Relaxed structures: CaSnO3/PbTiO3 on La0.5Y0.5ScO3(001)

Each layer is strained to the substrate's lattice, and an alloy is one ordered cell. In a superlattice, the layers' middles were held while the interfaces relaxed.

A superlattice of the two layers (Ca11O72Pb13Sn11Ti13), relaxed in r2SCAN:
120
Lattice="5.653 0 0 0 5.653 0 0 0 46.8042" pbc="T T T"
Ti 2.783 2.752 0.105
Sn 0.005 5.608 0.076
O 4.045 1.313 0.378
O 4.371 4.063 0.394
Ca 5.609 2.594 1.93
Ca 2.867 5.375 1.93
O 0.547 0.207 2.015
O 2.328 2.977 1.961
O 3.94 1.121 3.517
O 4.522 3.957 3.511
Sn 2.835 2.818 3.941
Sn 5.635 0.003 3.951
O 1.684 4.496 4.335
O 1.136 1.677 4.358
Ca 2.755 0.269 5.878
O 3.42 2.603 5.893
Ca 0.066 3.097 5.888
O 5.057 5.427 5.896
O 1.137 1.681 7.425
O 1.69 4.507 7.425
Sn 0 0 7.845
Sn 2.826 2.826 7.845
O 3.963 1.146 8.264
O 4.516 3.972 8.264
O 0.585 0.217 9.806
Ca 5.59 2.555 9.806
O 2.241 3.044 9.806
Ca 2.889 5.381 9.806
O 3.963 1.146 11.347
O 4.516 3.972 11.347
Sn 0 0 11.767
Sn 2.826 2.826 11.767
O 1.137 1.681 12.186
O 1.69 4.507 12.186
Ca 2.764 0.272 13.728
O 3.412 2.609 13.728
Ca 0.063 3.098 13.728
O 5.068 5.436 13.728
O 1.137 1.678 15.251
O 1.687 4.511 15.275
Sn 5.646 0.009 15.683
Sn 2.823 2.824 15.68
O 3.956 1.146 16.106
O 4.509 3.979 16.115
O 0.567 0.24 17.638
O 2.237 3.023 17.629
Ca 2.87 5.372 17.64
Ca 5.578 2.579 17.67
O 3.948 1.16 19.203
O 4.47 4 19.22
Sn 5.642 0.01 19.589
Sn 2.786 2.815 19.593
O 1.654 4.503 19.897
O 1.058 1.742 20.003
Pb 2.783 0.149 21.633
O 3.263 2.762 21.593
O 5.326 5.475 21.612
Ca 0.006 3.071 21.684
O 1.287 1.45 23.279
O 1.469 4.197 23.315
Ti 5.625 0.177 23.492
Ti 2.874 2.991 23.487
O 4.188 1.315 23.669
O 4.303 4.122 23.676
O 2.658 2.704 25.447
O 0.18 5.545 25.445
Pb 2.841 0.267 25.487
Pb 0.041 3.092 25.456
O 4.236 1.328 27.285
O 4.248 4.162 27.284
Ti 0.013 0.156 27.387
Ti 2.838 2.985 27.387
O 1.426 1.33 27.509
O 1.413 4.16 27.506
O 2.974 2.738 29.333
Pb 0.024 3.025 29.348
O 5.508 5.567 29.334
Pb 2.833 0.199 29.351
O 1.412 1.414 31.162
O 1.414 4.241 31.162
Ti 0 0 31.277
Ti 2.826 2.826 31.277
O 4.239 1.412 31.392
O 4.241 4.239 31.392
O 0.15 0 33.218
Pb 2.849 0 33.218
O 2.677 2.826 33.218
Pb 5.631 2.827 33.218
O 4.239 1.412 35.044
O 4.241 4.239 35.044
Ti 0 0 35.159
Ti 2.826 2.826 35.159
O 1.412 1.414 35.274
O 1.414 4.241 35.274
Pb 2.804 0 37.1
O 5.503 0 37.1
Pb 0.022 2.826 37.1
O 2.976 2.827 37.1
O 1.409 1.496 38.932
O 1.415 4.325 38.929
Ti 2.84 2.693 39.046
Ti 5.641 5.523 39.031
O 4.242 1.481 39.136
O 4.239 4.31 39.135
O 0.139 0.123 40.986
Pb 0.029 2.573 40.972
O 2.685 2.959 40.984
Pb 2.808 5.388 40.974
O 4.256 1.511 42.8
O 4.231 4.33 42.811
Ti 5.631 5.517 42.913
O 1.403 1.528 43.034
Ti 2.849 2.68 42.958
O 1.415 4.349 43.045
Pb 0.002 2.654 44.819
Pb 2.796 5.431 44.835
O 5.442 0.146 44.853
O 3.03 2.922 44.888
O 1.253 1.661 46.663
O 1.657 4.43 46.663
